Relaxed structures from a DFT study of an O vacancy near the interface of SiO2 on Si(001) (model 3)

They can include metastable forms and reference structures, such as a clean host or a free molecule. Learned potentials proposed many of the starting structures, and made any amorphous part.

A periodic cell (H6O68Si133), relaxed in r2SCAN:
207
Lattice="10.8886 0 0 0 10.8886 0 0.5359 0.1607 30.0152" pbc="T T T"
O 2.818 8.187 0.126
O 8.315 2.712 0.226
Si 4.417 4.113 0.627
Si 1.662 7.1 0.595
Si 3.937 9.31 0.607
Si 1.311 1.266 0.664
Si 9.177 9.111 0.731
Si 7.249 1.566 0.76
Si 9.442 3.764 0.821
Si 7.482 7.385 0.757
Si 2.826 5.408 1.839
Si 5.593 8.21 1.924
Si 2.844 0.035 1.956
Si 8.349 5.523 1.962
Si 0.114 8.215 1.973
Si 0.045 2.578 2.146
Si 5.693 2.783 2.057
Si 8.312 10.851 2.083
Si 4.24 1.393 3.322
Si 1.491 4.069 3.299
Si 4.233 6.768 3.253
Si 1.478 9.579 3.349
Si 7.004 4.174 3.4
Si 9.733 6.798 3.378
Si 6.855 9.568 3.399
Si 9.634 1.267 3.522
Si 2.873 8.163 4.638
Si 2.869 2.747 4.689
Si 0.182 5.432 4.73
Si 5.574 5.482 4.721
Si 8.296 8.178 4.692
Si 5.551 0.051 4.761
Si 8.309 2.75 4.766
Si 0.164 10.858 4.818
Si 1.518 1.392 6.098
Si 6.931 1.404 6.117
Si 4.223 4.109 6.077
Si 9.697 4.091 6.108
Si 1.537 6.824 6.066
Si 6.944 6.837 6.088
Si 4.194 9.532 6.068
Si 9.653 9.507 6.114
Si 8.314 5.46 7.44
Si 0.15 8.158 7.447
Si 5.58 8.204 7.448
Si 2.858 10.903 7.449
Si 0.16 2.739 7.478
Si 5.579 2.767 7.462
Si 2.883 5.478 7.456
Si 8.316 10.917 7.457
Si 4.218 1.396 8.797
Si 9.672 1.387 8.846
Si 1.523 4.111 8.822
Si 6.957 4.116 8.828
Si 4.237 6.843 8.839
Si 9.683 6.804 8.811
Si 1.491 9.547 8.814
Si 6.945 9.565 8.812
Si 5.592 0.07 10.148
Si 8.307 8.17 10.148
Si 2.892 2.761 10.184
Si 8.307 2.76 10.215
Si 5.612 5.48 10.198
Si 11.04 5.451 10.181
Si 2.86 8.214 10.196
Si 11.04 10.908 10.197
Si 1.539 1.398 11.54
Si 1.505 6.81 11.543
Si 9.64 9.531 11.512
Si 4.252 9.619 11.514
Si 6.895 1.424 11.569
Si 4.258 4.12 11.568
Si 9.689 4.117 11.581
Si 6.979 6.829 11.572
Si 8.229 10.869 12.84
Si 2.951 0.105 12.919
Si 11.069 2.741 12.903
Si 2.908 5.486 12.917
Si 10.979 8.148 12.864
Si 5.601 8.248 12.851
Si 5.587 2.806 13.016
Si 8.337 5.476 12.981
Si 9.604 1.334 14.113
Si 1.56 9.498 14.056
Si 4.278 6.923 14.233
Si 1.561 4.112 14.275
Si 6.905 9.556 14.299
Si 4.237 1.473 14.443
Si 6.982 4.154 14.414
Si 9.666 6.855 14.375
Si 11.111 10.881 15.295
Si 2.819 8.226 15.546
Si 8.402 2.655 15.625
Si 11.101 5.471 15.634
Si 5.718 5.756 15.682
Si 8.234 8.205 15.713
Si 5.61 10.928 15.728
Si 3.036 3.04 15.819
O 1.132 1.169 15.961
O 10.676 10.03 16.616
Si 10.099 3.745 16.83
Si 4.14 4.724 16.944
Si 4.002 9.673 16.922
Si 7.311 1.091 17.034
Si 1.717 6.704 16.972
Si 0.823 2.131 17.245
O 2.346 2.705 17.342
Si 6.848 7.117 17.263
Si 9.304 9.498 17.304
O 2.945 5.734 17.515
H 3.086 10.62 17.621
O 8.334 10.814 17.629
O 4.976 4.069 18.186
H 9.7 4.133 18.195
O 0.923 7.453 18.211
O 6.721 2.012 18.251
Si 5.338 8.522 18.416
O 11.155 1.286 18.506
Si 6.272 3.427 18.902
O 7.526 4.469 18.937
Si 10.399 7.931 18.923
O 9.484 6.551 19.022
Si 7.923 6.05 19.147
O 5.993 9.765 19.295
O 4.717 7.495 19.552
Si 10.856 1.163 20.087
O 5.796 3.115 20.398
O 9.265 1.108 20.469
O 0.579 10.613 20.543
O 4.615 0.758 20.721
O 7.63 6.342 20.73
O 0.622 2.458 20.767
Si 5.596 10.367 20.753
O 3.205 2.908 21.003
Si 10.753 9.195 20.964
Si 4.673 2.301 21.216
Si 4.497 7.633 21.158
O 9.201 9.542 21.373
O 6.959 10.887 21.438
O 1.52 4.858 21.483
O 2.986 7.15 21.483
Si 8.553 0.129 21.567
Si 1.743 3.236 21.618
O 4.817 9.181 21.554
O 5.467 6.691 22.034
Si 6.959 6.1 22.186
O 0.618 8.737 22.323
Si 2.324 5.958 22.361
O 6.936 4.532 22.605
O 5.175 2.455 22.749
O 8.851 0.707 23.045
O 1.554 2.699 23.127
O 3.5 5.126 23.099
O 7.706 6.93 23.362
Si 6.21 3.419 23.545
O 1.39 6.595 23.517
Si 0.633 8.007 23.765
H 2.004 3.139 23.856
O 7.288 2.47 24.277
O 10.027 7.721 24.256
Si 8.148 1.109 24.441
Si 3.966 5.027 24.638
O 5.365 4.228 24.669
Si 8.587 7.187 24.695
O 1.375 8.873 24.907
O 7.198 10.758 24.917
O 4.139 6.505 25.248
O 2.773 4.168 25.33
O 9.345 1.414 25.485
O 8.744 5.779 25.495
O 7.945 8.319 25.672
O 5.423 8.817 25.725
H 2.874 10.653 25.843
Si 6.881 9.521 25.923
O 0.743 2.703 26.169
Si 2.099 9.473 26.235
Si 4.5 7.63 26.355
Si 10.14 2.223 26.627
Si 2.032 3.56 26.63
O 3.116 8.33 26.836
O 9.311 3.582 26.981
Si 8.945 5.168 26.981
O 3.095 2.601 27.378
O 5.249 4.156 27.41
O 1.003 9.921 27.356
O 6.932 10.161 27.419
O 5.305 6.837 27.536
O 1.632 4.801 27.577
O 5.381 1.441 27.714
O 10.156 6 27.702
O 7.556 5.386 27.776
O 10.334 1.176 27.856
Si 4.566 2.805 28.014
Si 5.976 5.458 28.079
Si 6.15 0.221 28.475
Si 11.058 10.742 28.481
Si 0.568 5.522 28.554
O 9.98 9.739 29.173
O 1.353 6.727 29.294
H 7.734 7.297 29.339
O 5.084 10.185 29.275
O 7.202 0.916 29.481
O 4.462 3.085 29.608
O 10.924 4.424 29.604
O 1.113 0.317 29.711
O 5.757 5.363 29.691
H 2.379 2.454 29.783

A periodic cell (H6O68Si133, charge +2), relaxed in HSE06:
207
Lattice="10.8886 0 0 0 10.8886 0 0.5359 0.1607 30.0152" pbc="T T T"
O 2.826 8.195 0.169
O 8.328 2.708 0.269
Si 4.429 4.113 0.639
Si 1.679 7.097 0.619
Si 3.946 9.315 0.639
Si 1.296 1.306 0.75
Si 7.262 1.561 0.788
Si 9.437 3.782 0.848
Si 7.462 7.381 0.797
Si 9.151 9.102 0.767
Si 2.846 5.419 1.86
Si 2.833 0.029 1.981
Si 8.326 5.52 1.988
Si 0.101 8.2 1.976
Si 5.584 8.216 1.962
Si 5.681 2.764 2.066
Si 8.309 10.847 2.114
Si 0.054 2.641 2.197
Si 4.226 1.386 3.336
Si 1.5 4.107 3.335
Si 4.229 6.771 3.278
Si 6.982 4.164 3.408
Si 9.717 6.794 3.387
Si 1.458 9.565 3.353
Si 6.842 9.575 3.421
Si 9.636 1.277 3.527
Si 2.85 8.156 4.644
Si 2.855 2.742 4.694
Si 5.558 5.47 4.727
Si 8.276 8.169 4.689
Si 5.527 0.047 4.774
Si 8.289 2.74 4.765
Si 0.164 5.445 4.75
Si 0.145 10.848 4.815
Si 1.499 1.38 6.087
Si 6.908 1.399 6.116
Si 4.203 4.098 6.074
Si 9.674 4.081 6.101
Si 1.514 6.829 6.078
Si 6.925 6.827 6.08
Si 4.166 9.523 6.066
Si 9.621 9.501 6.102
Si 8.283 5.444 7.426
Si 2.852 5.456 7.441
Si 5.548 8.184 7.429
Si 11.002 8.163 7.437
Si 2.826 10.891 7.44
Si 8.277 10.897 7.444
Si 11.018 2.714 7.457
Si 5.548 2.754 7.454
Si 4.184 1.377 8.781
Si 9.637 1.362 8.818
Si 1.495 4.077 8.794
Si 6.917 4.103 8.81
Si 4.2 6.823 8.809
Si 9.655 6.789 8.78
Si 6.899 9.547 8.793
Si 1.444 9.552 8.803
Si 11.011 5.421 10.129
Si 8.27 8.147 10.101
Si 2.804 8.185 10.142
Si 5.532 10.927 10.134
Si 2.85 2.728 10.17
Si 8.264 2.726 10.165
Si 5.557 5.459 10.175
Si 10.993 10.908 10.2
Si 6.859 1.395 11.52
Si 4.207 4.082 11.547
Si 9.65 4.088 11.5
Si 1.475 6.769 11.488
Si 6.938 6.815 11.512
Si 9.597 9.493 11.474
Si 4.149 9.585 11.47
Si 1.501 1.393 11.558
Si 10.934 8.072 12.796
Si 5.525 8.221 12.754
Si 8.191 10.841 12.783
Si 11.004 2.775 12.895
Si 8.285 5.411 12.872
Si 2.862 5.47 12.902
Si 2.837 10.905 12.928
Si 5.544 2.76 12.965
Si 9.584 1.303 14.047
Si 1.419 9.4 14.091
Si 4.293 6.872 14.181
Si 6.785 9.553 14.177
Si 4.176 1.402 14.346
Si 1.514 4.131 14.301
Si 6.97 4.114 14.322
Si 9.577 6.794 14.257
Si 10.867 10.714 15.317
Si 8.351 2.611 15.532
Si 2.844 8.171 15.484
Si 8.106 8.159 15.495
Si 5.785 5.724 15.612
Si 3.008 2.956 15.722
Si 5.555 10.909 15.674
Si 10.913 5.552 15.82
O 1.032 0.747 16.17
Si 9.35 9.631 16.698
Si 10.081 3.551 16.797
Si 4.285 4.526 16.798
Si 3.997 9.618 16.883
Si 7.302 1.046 16.954
Si 1.994 6.561 16.955
Si 0.837 1.936 17.234
O 2.334 2.552 17.21
Si 6.894 7.093 17.237
O 3.126 5.526 17.436
O 8.39 10.773 17.416
H 3.078 10.508 17.642
O 10.031 8.588 17.818
Si 10.525 7.048 17.91
O 5.057 3.794 18.02
H 9.681 3.807 18.194
O 6.838 1.853 18.301
O 1.208 7.069 18.325
Si 5.369 8.512 18.363
O 0.414 1.192 18.628
Si 6.32 3.28 18.86
O 7.524 4.365 18.861
O 9.58 6.179 18.872
Si 7.965 5.913 19.087
O 5.972 9.807 19.202
O 4.746 7.523 19.524
Si 10.96 1.433 20.162
O 5.806 3.105 20.364
O 9.393 1.204 20.511
O 0.616 2.844 20.631
O 7.767 6.246 20.674
Si 5.69 10.377 20.69
O 4.723 0.768 20.796
O 0.885 0.237 21.035
O 3.227 2.9 21.036
Si 4.612 7.67 21.135
Si 4.713 2.326 21.249
O 7.138 10.79 21.276
O 1.69 5.052 21.399
O 3.083 7.34 21.548
O 5.003 9.189 21.545
Si 8.618 0.304 21.616
Si 1.797 3.439 21.569
O 9.568 9.811 21.726
O 5.57 6.653 21.922
Si 11.11 10.027 21.926
Si 7.058 6.071 22.136
Si 2.41 6.122 22.364
O 7.002 4.525 22.621
O 5.214 2.527 22.771
O 1.451 2.891 23.042
O 1.016 9.232 22.981
O 8.757 0.967 23.056
O 3.525 5.284 23.156
O 7.771 6.936 23.304
O 1.372 6.72 23.444
Si 6.214 3.498 23.606
H 1.898 3.235 23.823
Si 0.702 8.01 24.098
O 10.021 7.82 24.153
O 7.223 2.554 24.435
Si 8.101 1.21 24.531
O 5.366 4.359 24.674
Si 3.947 5.115 24.702
Si 8.606 7.225 24.664
O 7.207 10.799 24.917
O 2.758 4.197 25.313
O 4.059 6.565 25.38
O 9.36 1.433 25.503
O 8.815 5.846 25.486
O 1.303 8.499 25.471
O 7.975 8.375 25.611
O 5.464 8.809 25.737
H 2.781 10.518 25.803
Si 6.899 9.552 25.93
O 0.796 2.663 26.155
Si 4.58 7.65 26.47
Si 2.158 9.405 26.53
Si 10.188 2.232 26.643
Si 2.064 3.548 26.63
O 9.393 3.617 26.938
Si 9.021 5.199 26.97
O 3.298 8.402 27.112
O 3.165 2.607 27.326
O 5.339 4.136 27.424
O 6.95 10.18 27.42
O 1.647 4.749 27.606
O 5.44 6.817 27.558
O 1.148 9.988 27.634
O 10.233 6.025 27.675
O 5.403 1.435 27.759
O 7.643 5.372 27.779
O 10.358 1.179 27.862
Si 4.605 2.812 28.027
Si 6.07 5.425 28.11
Si 6.177 0.218 28.512
Si 0.603 5.515 28.573
Si 11.024 10.786 28.62
O 9.926 9.747 29.204
O 1.411 6.704 29.3
O 5.127 10.174 29.314
H 7.716 7.297 29.379
O 7.238 0.912 29.499
O 4.424 3.126 29.601
O 10.896 4.455 29.62
O 5.828 5.326 29.711
H 2.384 2.385 29.767
O 0.916 0.392 29.931

A periodic cell (H6O68Si133, charge +1, net moment 1 μB), relaxed in HSE06:
207
Lattice="10.8886 0 0 0 10.8886 0 0.5359 0.1607 30.0152" pbc="T T T"
O 2.839 8.177 0.167
O 8.339 2.692 0.269
Si 4.436 4.104 0.64
Si 1.691 7.082 0.625
Si 3.957 9.298 0.644
Si 1.307 1.285 0.744
Si 7.271 1.548 0.792
Si 7.477 7.364 0.799
Si 9.164 9.086 0.768
Si 9.447 3.764 0.857
Si 2.859 5.404 1.865
Si 2.842 0.011 1.982
Si 8.34 5.504 1.994
Si 0.114 8.185 1.98
Si 5.6 8.198 1.963
Si 5.691 2.752 2.065
Si 8.321 10.831 2.113
Si 0.068 2.617 2.196
Si 4.24 1.368 3.335
Si 1.518 4.081 3.334
Si 4.247 6.753 3.281
Si 6.996 4.146 3.411
Si 9.735 6.775 3.391
Si 1.473 9.546 3.359
Si 6.861 9.554 3.423
Si 9.652 1.255 3.529
Si 2.869 8.137 4.646
Si 2.874 2.722 4.699
Si 0.185 5.42 4.746
Si 5.576 5.452 4.734
Si 8.297 8.151 4.696
Si 5.546 0.028 4.771
Si 8.308 2.721 4.765
Si 0.162 10.83 4.822
Si 1.52 1.359 6.093
Si 6.929 1.377 6.114
Si 4.224 4.078 6.081
Si 9.698 4.06 6.099
Si 1.537 6.8 6.073
Si 6.947 6.807 6.086
Si 4.189 9.503 6.066
Si 9.644 9.48 6.112
Si 2.875 5.438 7.447
Si 8.312 5.423 7.426
Si 0.142 8.128 7.434
Si 5.571 8.168 7.434
Si 2.851 10.867 7.44
Si 8.297 10.88 7.449
Si 0.152 2.697 7.462
Si 5.574 2.731 7.455
Si 9.662 1.341 8.821
Si 4.21 1.355 8.78
Si 1.516 4.062 8.8
Si 6.954 4.076 8.806
Si 4.23 6.802 8.816
Si 9.678 6.767 8.787
Si 1.481 9.507 8.795
Si 6.919 9.532 8.802
Si 11.034 5.404 10.143
Si 8.294 8.133 10.106
Si 5.553 10.911 10.147
Si 2.877 2.705 10.16
Si 8.296 2.707 10.179
Si 5.601 5.435 10.162
Si 2.845 8.164 10.162
Si 11.022 10.856 10.168
Si 1.519 1.333 11.505
Si 6.886 1.374 11.535
Si 4.249 4.067 11.522
Si 9.68 4.067 11.523
Si 1.506 6.751 11.502
Si 6.965 6.795 11.513
Si 9.626 9.474 11.478
Si 4.191 9.568 11.507
Si 11.055 2.689 12.84
Si 10.958 8.062 12.808
Si 5.581 8.2 12.791
Si 8.217 10.814 12.8
Si 2.906 5.426 12.873
Si 8.324 5.43 12.889
Si 2.849 10.9 12.932
Si 5.57 2.752 12.964
Si 9.598 1.296 14.052
Si 1.422 9.411 14.108
Si 1.551 4.035 14.206
Si 4.283 6.868 14.175
Si 6.884 9.492 14.24
Si 6.976 4.14 14.316
Si 9.659 6.763 14.302
Si 4.207 1.387 14.352
Si 10.871 10.727 15.364
Si 8.372 2.654 15.513
Si 2.82 8.152 15.488
Si 11.098 5.388 15.584
Si 5.767 5.736 15.618
Si 8.268 8.153 15.635
Si 5.583 10.879 15.649
Si 3.047 2.957 15.709
O 1.058 0.812 16.131
Si 10.112 3.614 16.758
Si 4.221 4.601 16.823
Si 7.252 1.133 16.909
Si 1.833 6.531 16.863
Si 3.997 9.612 16.855
Si 9.373 9.757 16.874
Si 0.844 1.987 17.209
O 2.351 2.582 17.208
Si 6.887 7.099 17.242
O 3.042 5.588 17.422
O 8.345 10.908 17.442
H 3.095 10.534 17.598
Si 10.315 7.346 17.969
O 4.993 3.953 18.102
H 9.709 3.967 18.134
O 6.728 1.947 18.231
O 1.035 7.152 18.179
O 9.966 8.939 18.211
Si 5.353 8.515 18.356
O 0.397 1.219 18.592
Si 6.271 3.36 18.861
O 7.519 4.397 18.902
O 9.514 6.347 18.975
Si 7.924 5.962 19.116
O 5.956 9.809 19.207
O 4.748 7.526 19.538
Si 10.932 1.423 20.122
O 5.791 3.115 20.374
O 9.365 1.198 20.49
O 0.587 2.82 20.637
O 7.684 6.274 20.709
Si 5.657 10.384 20.683
O 4.689 0.775 20.783
O 0.85 0.206 20.974
O 3.203 2.903 21.036
Si 4.583 7.682 21.14
Si 4.691 2.33 21.238
O 7.097 10.81 21.289
O 1.657 5.041 21.394
O 3.05 7.335 21.538
O 4.959 9.206 21.548
Si 8.587 0.309 21.598
Si 1.767 3.427 21.562
O 9.52 9.807 21.715
Si 11.07 9.993 21.854
O 5.518 6.685 21.986
Si 7.004 6.087 22.165
Si 2.384 6.112 22.348
O 6.958 4.537 22.644
O 5.186 2.515 22.768
O 0.982 9.198 22.908
O 8.738 0.975 23.041
O 1.429 2.886 23.042
O 3.496 5.273 23.147
O 7.739 6.935 23.338
O 1.349 6.704 23.439
Si 6.18 3.486 23.606
H 1.881 3.24 23.814
Si 0.688 8.013 24.061
O 10.008 7.826 24.157
O 7.195 2.544 24.434
Si 8.087 1.207 24.517
O 5.326 4.332 24.683
Si 3.92 5.109 24.691
Si 8.6 7.223 24.675
O 7.207 10.788 24.913
O 2.726 4.202 25.31
O 4.05 6.559 25.367
O 1.316 8.536 25.411
O 9.345 1.439 25.493
O 8.829 5.844 25.494
O 7.976 8.367 25.635
O 5.463 8.802 25.737
H 2.801 10.536 25.813
Si 6.898 9.546 25.931
O 0.788 2.649 26.164
Si 4.571 7.642 26.458
Si 2.158 9.412 26.503
Si 10.176 2.223 26.641
Si 2.054 3.54 26.629
O 9.389 3.611 26.945
Si 9.022 5.195 26.976
O 3.283 8.394 27.09
O 3.167 2.605 27.316
O 5.345 4.126 27.423
O 6.947 10.178 27.419
O 1.644 4.739 27.611
O 5.425 6.807 27.55
O 1.132 9.978 27.603
O 10.233 6.016 27.69
O 5.397 1.425 27.763
O 7.639 5.374 27.775
O 10.34 1.161 27.854
Si 4.605 2.806 28.025
Si 6.066 5.42 28.107
Si 6.177 0.212 28.516
Si 0.605 5.503 28.583
Si 11.022 10.772 28.606
O 9.934 9.729 29.201
O 1.419 6.691 29.306
O 5.132 10.162 29.316
H 7.734 7.28 29.38
O 7.241 0.907 29.497
O 4.425 3.123 29.598
O 10.905 4.438 29.626
O 5.829 5.321 29.708
H 2.399 2.367 29.767
O 0.933 0.38 29.905

A periodic cell (H6O68Si133), relaxed in HSE06:
207
Lattice="10.8886 0 0 0 10.8886 0 0.5359 0.1607 30.0152" pbc="T T T"
O 2.82 8.178 0.165
O 8.31 2.709 0.263
Si 4.42 4.108 0.647
Si 1.667 7.088 0.621
Si 3.937 9.3 0.642
Si 1.311 1.257 0.696
Si 7.249 1.56 0.787
Si 9.438 3.761 0.848
Si 7.481 7.382 0.793
Si 9.178 9.107 0.756
Si 2.832 5.405 1.863
Si 2.834 0.019 1.987
Si 8.341 5.516 1.99
Si 0.109 8.203 1.991
Si 5.59 8.204 1.955
Si 5.685 2.771 2.077
Si 8.309 10.844 2.105
Si 0.044 2.576 2.166
Si 4.228 1.387 3.341
Si 1.487 4.068 3.315
Si 4.228 6.764 3.277
Si 6.99 4.17 3.417
Si 9.724 6.793 3.396
Si 1.463 9.567 3.37
Si 6.847 9.568 3.417
Si 9.627 1.265 3.537
Si 2.857 2.742 4.702
Si 0.173 5.428 4.742
Si 5.563 5.477 4.737
Si 2.861 8.157 4.653
Si 8.284 8.174 4.701
Si 5.538 0.048 4.774
Si 8.297 2.746 4.774
Si 0.147 10.852 4.832
Si 1.502 1.388 6.104
Si 6.915 1.405 6.122
Si 4.207 4.106 6.085
Si 9.684 4.088 6.111
Si 1.522 6.82 6.076
Si 6.931 6.836 6.094
Si 4.178 9.53 6.075
Si 9.629 9.506 6.123
Si 8.3 5.458 7.438
Si 5.561 8.202 7.448
Si 11.019 8.158 7.444
Si 0.14 2.732 7.477
Si 5.561 2.764 7.464
Si 2.865 5.472 7.46
Si 2.84 10.9 7.45
Si 8.286 10.915 7.462
Si 4.195 1.396 8.793
Si 9.647 1.383 8.839
Si 1.502 4.104 8.818
Si 6.939 4.117 8.82
Si 4.216 6.842 8.834
Si 9.662 6.807 8.803
Si 1.466 9.546 8.808
Si 6.907 9.571 8.818
Si 8.282 8.178 10.128
Si 5.541 0.067 10.16
Si 2.868 2.753 10.177
Si 8.283 2.757 10.199
Si 5.591 5.481 10.184
Si 11.022 5.454 10.164
Si 2.833 8.211 10.182
Si 11.013 10.905 10.187
Si 1.509 1.391 11.529
Si 4.234 4.12 11.546
Si 9.665 4.125 11.548
Si 1.492 6.803 11.528
Si 6.949 6.848 11.543
Si 9.618 9.524 11.498
Si 4.176 9.622 11.526
Si 6.866 1.427 11.55
Si 10.955 8.124 12.84
Si 5.557 8.256 12.82
Si 8.207 10.873 12.808
Si 11.057 2.765 12.866
Si 2.9 5.488 12.905
Si 8.313 5.491 12.925
Si 2.842 0.072 12.956
Si 5.549 2.803 12.989
Si 9.592 1.363 14.047
Si 1.425 9.475 14.141
Si 4.258 6.937 14.227
Si 6.864 9.563 14.249
Si 1.546 4.118 14.256
Si 6.948 4.199 14.335
Si 9.65 6.835 14.338
Si 4.181 1.455 14.394
Si 10.865 10.805 15.366
Si 8.371 2.723 15.503
Si 11.095 5.468 15.628
Si 2.795 8.22 15.561
Si 8.229 8.227 15.632
Si 5.747 5.79 15.655
Si 5.569 10.943 15.673
Si 3.02 3.021 15.781
O 1.031 0.917 16.121
Si 10.088 3.701 16.765
Si 7.259 1.204 16.893
Si 4.192 4.683 16.887
Si 4.022 9.662 16.912
Si 9.374 9.805 16.859
Si 1.766 6.639 16.982
Si 0.785 2.056 17.245
O 2.303 2.644 17.261
Si 6.921 7.137 17.259
O 8.33 10.956 17.402
O 2.993 5.661 17.457
H 3.125 10.59 17.655
H 9.664 4.084 18.124
O 6.75 2.065 18.18
O 5.019 4.078 18.15
O 9.998 9.042 18.163
O 1.088 7.286 18.329
Si 5.376 8.512 18.397
O 11.131 1.299 18.562
Si 6.309 3.452 18.879
O 7.556 4.497 18.942
O 9.571 6.54 19.042
Si 10.614 7.815 19.047
Si 8.004 6.062 19.158
O 6.018 9.752 19.28
O 4.738 7.485 19.521
Si 10.881 1.128 20.142
O 5.823 3.11 20.362
O 9.298 1.057 20.533
O 0.634 10.586 20.576
O 4.689 0.744 20.724
O 7.709 6.346 20.741
Si 5.635 10.331 20.747
O 0.655 2.415 20.827
O 3.244 2.871 21.002
Si 10.838 9.166 21.023
Si 4.523 7.608 21.128
Si 4.723 2.289 21.201
O 9.28 9.485 21.415
O 1.565 4.812 21.524
O 3.024 7.103 21.47
O 4.821 9.157 21.527
O 7.008 10.782 21.452
Si 1.795 3.192 21.649
Si 8.595 10.941 21.606
O 5.517 6.683 21.991
Si 7.006 6.103 22.182
Si 2.368 5.931 22.376
O 0.7 8.746 22.389
O 6.971 4.538 22.609
O 5.231 2.457 22.727
O 8.861 0.632 23.087
O 3.55 5.122 23.124
O 1.648 2.651 23.158
O 7.725 6.928 23.377
Si 6.25 3.416 23.539
O 1.435 6.576 23.526
Si 0.676 7.977 23.805
H 2.077 3.111 23.883
O 7.33 2.463 24.257
O 10.061 7.677 24.254
Si 8.165 1.095 24.461
O 5.397 4.199 24.675
Si 4.005 5.01 24.661
Si 8.611 7.186 24.706
O 1.389 8.816 24.978
O 7.196 10.778 24.973
O 4.185 6.481 25.278
O 2.804 4.166 25.354
O 9.366 1.414 25.492
O 8.747 5.788 25.524
O 7.987 8.343 25.665
O 5.46 8.79 25.754
H 2.884 10.623 25.868
Si 6.903 9.518 25.952
O 0.77 2.695 26.18
Si 2.124 9.44 26.282
Si 4.538 7.607 26.384
Si 10.167 2.215 26.632
Si 2.053 3.553 26.646
O 3.158 8.308 26.87
O 9.343 3.576 26.983
Si 8.967 5.159 26.998
O 3.118 2.597 27.391
O 5.289 4.131 27.436
O 1.038 9.895 27.407
O 6.934 10.141 27.456
O 1.64 4.776 27.605
O 5.34 6.81 27.56
O 10.18 5.987 27.714
O 10.361 1.155 27.849
O 5.385 1.423 27.756
O 7.587 5.362 27.809
Si 4.582 2.795 28.039
Si 6.007 5.433 28.107
Si 6.158 0.206 28.511
Si 11.071 10.73 28.505
Si 0.58 5.506 28.577
O 9.988 9.737 29.2
O 1.371 6.703 29.32
O 5.097 10.177 29.321
H 7.731 7.289 29.378
O 7.208 0.908 29.51
O 4.452 3.093 29.625
O 10.917 4.427 29.634
O 1.104 0.323 29.739
O 5.777 5.344 29.714
H 2.406 2.434 29.821
